Relaxed point defects in In4GeS4 (Pa-3)

Each is one defect in a periodic cell, named by the atoms that it adds and removes. Nearby atoms may have rearranged, and its site needn't be the most stable one. Unless it was free, the lattice is the bulk crystal's, which may come from another functional.

V in place of one Ge atom (Ge7In32S32V, charge +1), loosely relaxed in r2SCAN:
72
Lattice="12.3045 0 0 0 12.3045 0 0 0 12.3045" pbc="T T T"
In 12.084 3.023 0.438
In 6.915 9.017 0.417
In 8.868 5.737 0.745
In 9.595 11.868 0.753
S 9.653 2.082 0.919
S 11.287 5.392 0.938
S 9.232 8.249 0.997
S 7.129 11.442 0.957
V 2.697 3.467 1.154
Ge 4.927 7.504 1.242
S 4.766 3.049 1.865
S 0.884 9.203 2.147
In 1.787 1.55 2.732
S 2.011 4.962 2.678
In 5.644 5.419 2.663
In 3.334 8.935 2.743
S 8.118 5.018 3.027
S 4.044 11.341 3.143
In 0.364 11.494 3.084
S 10.157 11.332 3.182
In 8.991 2.597 3.293
In 11.746 5.43 3.351
In 6.587 11.496 3.392
In 9.53 8.878 3.451
S 11.401 3.03 4.078
S 7.061 9.119 4.069
Ge 7.424 1.184 4.862
Ge 11.028 7.358 4.977
S 5.117 5.059 5.057
S 3.072 8.023 5.117
S 2.895 1.934 5.199
In 2.704 5.522 5.262
S 0.922 11.16 5.487
In 5.314 2.614 5.561
In 3.331 11.776 5.566
In 0.774 8.743 5.839
In 11.5 3.343 6.607
In 6.871 9.459 6.585
In 8.943 0.392 6.881
In 9.481 6.511 6.916
S 11.375 0.917 7.108
S 9.129 4.012 7.101
S 7.033 7.012 7.054
S 9.251 10.167 7.082
Ge 1.165 4.888 7.336
Ge 4.934 10.995 7.463
S 5.153 3.062 8.1
S 0.966 9.202 8.339
In 2.679 3.194 8.619
In 5.767 0.725 8.87
In 0.459 6.844 9.006
In 3.372 9.7 9.106
S 4.05 7.206 9.209
S 2.099 0.888 9.335
S 8.273 0.947 9.253
S 10.224 7.052 9.275
In 6.547 6.944 9.489
In 9.582 9.521 9.533
In 11.867 0.745 9.566
In 8.997 3.375 9.573
S 11.458 3.164 10.182
S 7.122 9.29 10.207
Ge 7.475 4.997 10.974
Ge 11.051 11.042 11.053
S 3.029 4.156 11.248
S 5.32 0.985 11.293
S 0.977 7.144 11.428
S 3.066 10.471 11.537
In 5.526 3.399 11.622
In 3.413 6.753 11.574
In 2.835 0.861 11.839
In 0.739 9.605 11.933

V in place of one Ge atom (Ge7In32S32V, charge +3), loosely relaxed in r2SCAN:
72
Lattice="12.3045 0 0 0 12.3045 0 0 0 12.3045" pbc="T T T"
In 11.248 2.535 0.291
In 6.993 8.958 0.426
In 9.058 5.81 0.673
V 0.574 0.18 0.825
In 9.566 11.907 0.817
S 8.736 2.114 0.903
S 11.393 5.002 0.859
S 9.396 8.321 0.916
S 7.14 11.383 0.901
S 1.671 2.055 1.103
Ge 4.967 7.549 1.324
S 1.063 10.278 1.628
S 5.323 3.143 2.243
In 3.407 9.276 2.617
In 5.801 5.586 2.862
In 2.961 3.066 3.006
S 2.085 5.367 2.999
S 4.148 11.637 3.01
S 8.311 5.325 3.077
In 11.846 5.357 3.275
S 10.072 11.471 3.257
In 8.817 2.848 3.399
In 9.554 8.932 3.394
In 6.679 11.619 3.351
In 0.194 0.033 3.471
S 11.344 2.943 3.958
S 7.107 9.222 4.04
Ge 11.071 7.371 4.837
Ge 7.426 1.266 4.928
S 3.077 8.423 5.043
S 5.163 5.272 5.249
S 3.042 2.101 5.319
In 2.759 5.935 5.377
In 3.514 11.824 5.425
S 1.056 11.398 5.55
In 0.679 8.932 5.712
In 5.529 2.847 5.764
In 11.456 3.458 6.466
In 7.028 9.568 6.556
In 8.903 0.456 6.925
In 9.575 6.656 6.881
S 11.318 1.035 6.985
S 9.105 4.153 6.988
S 7.143 7.136 7.053
S 9.395 10.261 7.12
Ge 1.168 4.957 7.258
Ge 5.06 11.071 7.374
In 2.691 3.013 8.069
S 1.014 9.11 8.249
S 5.179 3.101 8.27
In 3.51 9.39 8.606
In 5.745 0.729 8.982
S 2.087 0.785 9.028
In 0.463 6.756 9.03
S 4.103 6.925 9.097
S 8.242 1.022 9.304
S 10.264 7.121 9.286
In 11.879 0.838 9.386
In 8.968 3.478 9.434
In 6.615 6.885 9.467
In 9.587 9.583 9.571
S 11.4 3.195 10.122
S 7.148 9.255 10.209
Ge 7.525 4.976 11.017
Ge 11.136 11.22 11.032
S 3.286 9.943 11.101
S 5.128 0.942 11.386
In 2.759 0.189 11.453
S 1.032 7.014 11.465
In 3.52 7.259 11.503
In 0.785 9.513 11.504
In 6.272 2.992 12.196

V in place of one Ge atom (Ge7In32S32V, charge -1, atomic moments summing to 3.1 μB), loosely relaxed in r2SCAN:
72
Lattice="12.3045 0 0 0 12.3045 0 0 0 12.3045" pbc="T T T"
In 11.967 2.948 0.443
In 6.866 8.991 0.427
In 8.835 5.745 0.735
In 9.582 11.869 0.747
S 9.487 2.08 0.895
S 11.237 5.375 0.892
S 7.115 11.418 0.948
S 9.206 8.261 0.987
V 2.471 3.161 1.119
Ge 4.92 7.427 1.258
S 4.863 3.049 1.872
S 0.92 9.238 2.099
In 5.597 5.293 2.653
S 2.01 5.105 2.781
In 3.363 8.886 2.769
In 0.389 11.506 3.046
S 8.125 5.099 3.06
S 4.039 11.315 3.129
In 1.259 1.875 3.197
S 10.156 11.321 3.169
In 8.899 2.672 3.262
In 11.874 5.516 3.258
In 9.516 8.879 3.44
In 6.564 11.505 3.377
S 11.333 3.128 4.139
S 7.059 9.13 4.081
Ge 7.385 1.208 4.845
Ge 11.046 7.357 4.924
S 5.155 5.106 5.108
In 2.707 5.517 5.185
S 3.106 8.052 5.167
S 2.848 1.953 5.366
S 0.932 11.144 5.466
In 3.339 11.782 5.533
In 5.29 2.669 5.56
In 0.785 8.727 5.828
In 6.892 9.493 6.593
In 11.55 3.404 6.717
In 8.942 0.439 6.846
In 9.517 6.545 6.886
S 11.378 0.949 7.059
S 9.151 4.045 7.071
S 7.08 7.051 7.06
S 9.271 10.21 7.086
Ge 1.29 4.898 7.35
Ge 4.952 11.03 7.434
S 5.204 3.089 8.097
S 1 9.196 8.323
In 2.748 3.244 8.762
In 5.771 0.756 8.863
In 0.5 6.827 8.986
In 3.433 9.629 9.025
S 2.149 0.868 9.24
S 8.295 0.954 9.217
S 10.263 7.086 9.241
S 4.097 7.157 9.173
In 11.945 0.763 9.522
In 6.594 6.893 9.499
In 9.607 9.545 9.537
In 8.972 3.399 9.552
S 11.407 3.152 10.156
S 7.152 9.259 10.207
Ge 7.434 4.927 10.999
Ge 11.099 11.076 11.045
S 3.156 4.155 11.219
S 5.324 0.933 11.253
S 0.994 7.108 11.413
S 3.14 10.329 11.433
In 3.439 6.673 11.55
In 5.543 3.324 11.778
In 2.795 0.683 11.863
In 0.794 9.58 11.863

V in place of one Ge atom (Ge7In32S32V, charge -3, atomic moments summing to 3 μB), loosely relaxed in r2SCAN:
72
Lattice="12.3045 0 0 0 12.3045 0 0 0 12.3045" pbc="T T T"
In 6.821 9.042 0.453
In 8.863 5.695 0.719
V 0.321 1.218 0.904
In 9.715 11.741 0.905
S 11.297 5.609 1.042
S 9.124 8.225 1.008
S 7.177 11.466 0.97
S 10.14 1.908 1.071
Ge 4.926 7.404 1.266
S 5.017 2.991 2.035
S 0.945 9.037 2.154
In 2.286 2.473 2.547
In 5.673 5.297 2.693
In 3.369 8.851 2.794
In 0.44 11.566 2.772
S 8.203 5.005 3.033
S 2.065 5.192 2.995
S 4.098 11.29 3.073
In 9.139 2.582 3.292
S 10.11 11.178 3.324
In 11.903 5.413 3.443
In 6.633 11.507 3.409
In 9.447 8.792 3.477
S 6.981 9.087 4.106
S 11.444 3.069 4.228
Ge 7.489 1.22 4.866
Ge 11.045 7.359 4.96
S 5.227 5.189 5.148
S 3.058 2.072 5.159
S 3.119 8.201 5.248
In 2.774 5.665 5.328
S 0.919 11.318 5.268
In 3.331 11.894 5.424
In 5.435 2.728 5.588
In 0.73 8.906 5.734
In 6.847 9.521 6.616
In 11.517 3.352 6.768
In 8.983 0.43 6.912
In 9.523 6.539 6.915
S 9.062 4.042 6.988
S 7.092 7.085 7.132
S 9.222 10.205 7.098
S 11.373 0.936 7.336
Ge 1.258 4.902 7.331
Ge 4.875 11.076 7.389
S 5.261 3.117 8.138
S 0.94 9.237 8.256
In 2.8 3.344 8.749
In 5.681 0.751 8.92
In 0.469 6.848 8.907
In 3.381 9.591 8.933
S 2.124 0.964 9.121
S 4.08 7.128 9.113
S 8.202 0.98 9.268
S 10.247 7.008 9.271
In 8.811 3.455 9.453
In 6.57 6.905 9.561
In 9.592 9.519 9.581
In 11.981 0.998 9.912
S 11.295 3.479 9.907
S 7.059 9.27 10.242
Ge 7.323 4.878 11.057
Ge 11.123 11.066 11.108
S 3.082 4.185 11.183
S 5.147 0.927 11.323
S 1.001 7.081 11.328
S 3.164 10.182 11.364
In 3.449 6.701 11.514
In 2.614 0.521 11.748
In 5.368 3.317 11.891
In 0.793 9.549 11.967
In 0.25 3.7 12.251

V in place of one Ge atom (Ge7In32S32V, charge -2, atomic moments summing to 2.5 μB), loosely relaxed in r2SCAN:
72
Lattice="12.3045 0 0 0 12.3045 0 0 0 12.3045" pbc="T T T"
In 12.009 2.948 0.437
In 6.846 9.017 0.437
In 8.831 5.746 0.738
In 9.584 11.884 0.783
S 9.481 2.093 0.909
S 11.221 5.378 0.887
S 9.181 8.267 0.988
S 7.106 11.436 0.961
V 2.516 3.469 1.161
Ge 4.912 7.464 1.281
S 4.884 3.164 1.849
S 0.862 9.139 2.132
S 2.039 5.329 2.708
In 5.652 5.364 2.685
In 1.703 1.635 2.841
In 3.3 8.863 2.789
In 0.355 11.506 2.987
S 8.156 5.124 3.08
S 4.033 11.291 3.162
S 10.113 11.288 3.199
In 8.959 2.692 3.294
In 11.878 5.478 3.258
In 9.501 8.853 3.448
In 6.565 11.503 3.398
S 11.378 3.088 4.062
S 7.04 9.121 4.105
Ge 7.396 1.227 4.838
Ge 11.047 7.334 4.921
S 5.143 5.09 5.12
In 2.689 5.522 5.148
S 3.109 8.061 5.203
S 2.9 1.916 5.387
S 0.897 11.132 5.447
In 5.289 2.645 5.582
In 3.3 11.757 5.571
In 0.77 8.729 5.832
In 11.531 3.373 6.601
In 6.866 9.483 6.617
In 8.929 0.433 6.845
In 9.518 6.538 6.886
S 9.138 4.039 7.05
S 11.361 0.933 7.074
S 7.076 7.041 7.067
S 9.247 10.206 7.105
Ge 1.253 4.867 7.306
Ge 4.922 11.01 7.466
S 5.218 3.089 8.123
S 0.981 9.172 8.336
In 2.737 3.211 8.691
In 5.74 0.746 8.888
In 0.498 6.793 8.975
In 3.407 9.611 9.061
S 8.269 0.956 9.215
S 10.26 7.077 9.246
S 4.102 7.151 9.189
S 2.125 0.871 9.278
In 11.92 0.768 9.541
In 8.974 3.4 9.524
In 6.594 6.9 9.509
In 9.611 9.541 9.556
S 11.393 3.163 10.133
S 7.149 9.267 10.219
Ge 7.454 4.932 10.985
Ge 11.098 11.07 11.08
S 3.177 4.166 11.161
S 5.285 0.945 11.28
S 0.993 7.079 11.4
S 3.124 10.311 11.459
In 3.441 6.675 11.574
In 5.555 3.342 11.747
In 2.75 0.716 11.949
In 0.784 9.55 11.913

V in place of one Ge atom (Ge7In32S32V, atomic moments summing to 2.5 μB), relaxed in r2SCAN:
72
Lattice="12.3045 0 0 0 12.3045 0 0 0 12.3045" pbc="T T T"
In 11.949 3.009 0.443
In 6.873 9.004 0.418
In 8.853 5.753 0.73
In 9.583 11.861 0.746
S 9.521 2.085 0.899
S 11.27 5.41 0.928
S 9.21 8.265 0.982
S 7.119 11.426 0.953
V 2.545 3.376 1.126
Ge 4.931 7.445 1.258
S 4.874 3.13 1.839
S 0.917 9.214 2.101
In 5.659 5.353 2.668
In 3.372 8.907 2.751
S 1.972 4.891 2.902
In 1.195 1.804 3.007
S 8.165 5.09 3.058
S 4.032 11.319 3.109
In 0.363 11.446 3.07
S 10.149 11.313 3.172
In 8.88 2.638 3.266
In 11.807 5.466 3.328
In 9.516 8.858 3.44
In 6.56 11.479 3.381
S 11.319 3.068 4.111
S 7.061 9.111 4.082
Ge 7.375 1.177 4.851
Ge 11.042 7.36 4.956
S 5.188 5.087 5.106
S 3.105 8.047 5.146
S 2.816 1.957 5.179
In 2.763 5.532 5.278
In 5.262 2.633 5.511
S 0.925 11.151 5.47
In 3.331 11.807 5.51
In 0.79 8.727 5.833
In 6.88 9.484 6.595
In 11.551 3.376 6.672
In 8.943 0.437 6.859
In 9.509 6.543 6.908
S 11.386 0.938 7.093
S 9.164 4.04 7.075
S 7.07 7.042 7.058
S 9.26 10.209 7.075
Ge 1.256 4.892 7.357
Ge 4.931 11.026 7.424
S 5.159 3.058 8.052
S 0.996 9.195 8.327
In 2.716 3.213 8.719
In 5.759 0.746 8.854
In 0.493 6.832 8.996
In 3.418 9.661 9.059
S 8.28 0.965 9.224
S 4.098 7.175 9.186
S 2.133 0.873 9.318
S 10.261 7.078 9.261
In 8.998 3.396 9.546
In 6.599 6.915 9.495
In 9.593 9.539 9.523
In 11.923 0.742 9.551
S 11.444 3.149 10.188
S 7.14 9.279 10.207
Ge 7.476 4.952 10.975
Ge 11.078 11.051 11.051
S 3.161 4.125 11.198
S 5.343 0.953 11.263
S 1.007 7.11 11.42
S 3.126 10.385 11.477
In 3.45 6.695 11.55
In 5.595 3.348 11.739
In 2.851 0.771 11.906
In 0.788 9.585 11.868

V in place of one Ge atom (Ge7In32S32V, charge +2, atomic moments summing to 2.4 μB), loosely relaxed in r2SCAN:
72
Lattice="12.3045 0 0 0 12.3045 0 0 0 12.3045" pbc="T T T"
In 11.935 2.877 0.305
In 6.94 8.966 0.428
In 8.91 5.723 0.725
In 9.588 11.824 0.723
S 9.571 2.046 0.889
S 11.349 5.276 0.893
S 7.131 11.405 0.933
V 2.622 3.407 1.003
S 9.286 8.229 0.987
Ge 4.952 7.459 1.273
S 4.797 3.102 1.852
S 0.94 9.34 2.111
In 5.659 5.371 2.703
In 3.393 8.968 2.733
S 1.942 4.67 2.935
S 8.163 5.038 3.026
S 4.035 11.384 3.124
In 0.42 11.56 3.109
S 10.214 11.372 3.151
In 8.901 2.593 3.263
In 11.765 5.462 3.318
In 1.316 1.982 3.388
In 9.551 8.906 3.442
In 6.564 11.487 3.359
S 7.087 9.13 4.066
S 11.307 3.084 4.153
Ge 7.387 1.159 4.85
Ge 11.045 7.377 4.953
S 5.186 5.105 5.129
S 3.09 8.042 5.097
In 2.762 5.542 5.312
S 2.884 1.974 5.45
S 0.962 11.19 5.491
In 5.372 2.675 5.604
In 3.384 11.772 5.552
In 0.795 8.748 5.82
In 6.905 9.471 6.582
In 11.496 3.393 6.725
In 8.915 0.401 6.87
In 9.503 6.533 6.905
S 11.348 0.936 7.04
S 9.112 4.032 7.084
S 7.065 7.035 7.051
S 9.279 10.187 7.074
Ge 1.2 4.938 7.358
Ge 4.965 10.995 7.457
S 5.207 3.061 8.145
S 0.976 9.22 8.319
In 2.718 3.176 8.517
In 5.775 0.708 8.894
In 0.475 6.871 9.023
In 3.393 9.655 9.042
S 2.08 0.85 9.165
S 4.07 7.175 9.202
S 8.281 0.93 9.262
S 10.243 7.042 9.269
In 11.842 0.689 9.479
In 8.933 3.378 9.547
In 6.575 6.93 9.48
In 9.577 9.498 9.516
S 11.421 3.115 10.12
S 7.133 9.271 10.219
Ge 7.464 4.984 10.986
Ge 11.051 11.028 11.02
S 3.074 4.156 11.163
S 5.254 0.97 11.316
S 1.007 7.145 11.449
S 3.067 10.467 11.469
In 2.758 0.767 11.603
In 3.453 6.743 11.573
In 5.56 3.378 11.726
In 0.744 9.605 11.88
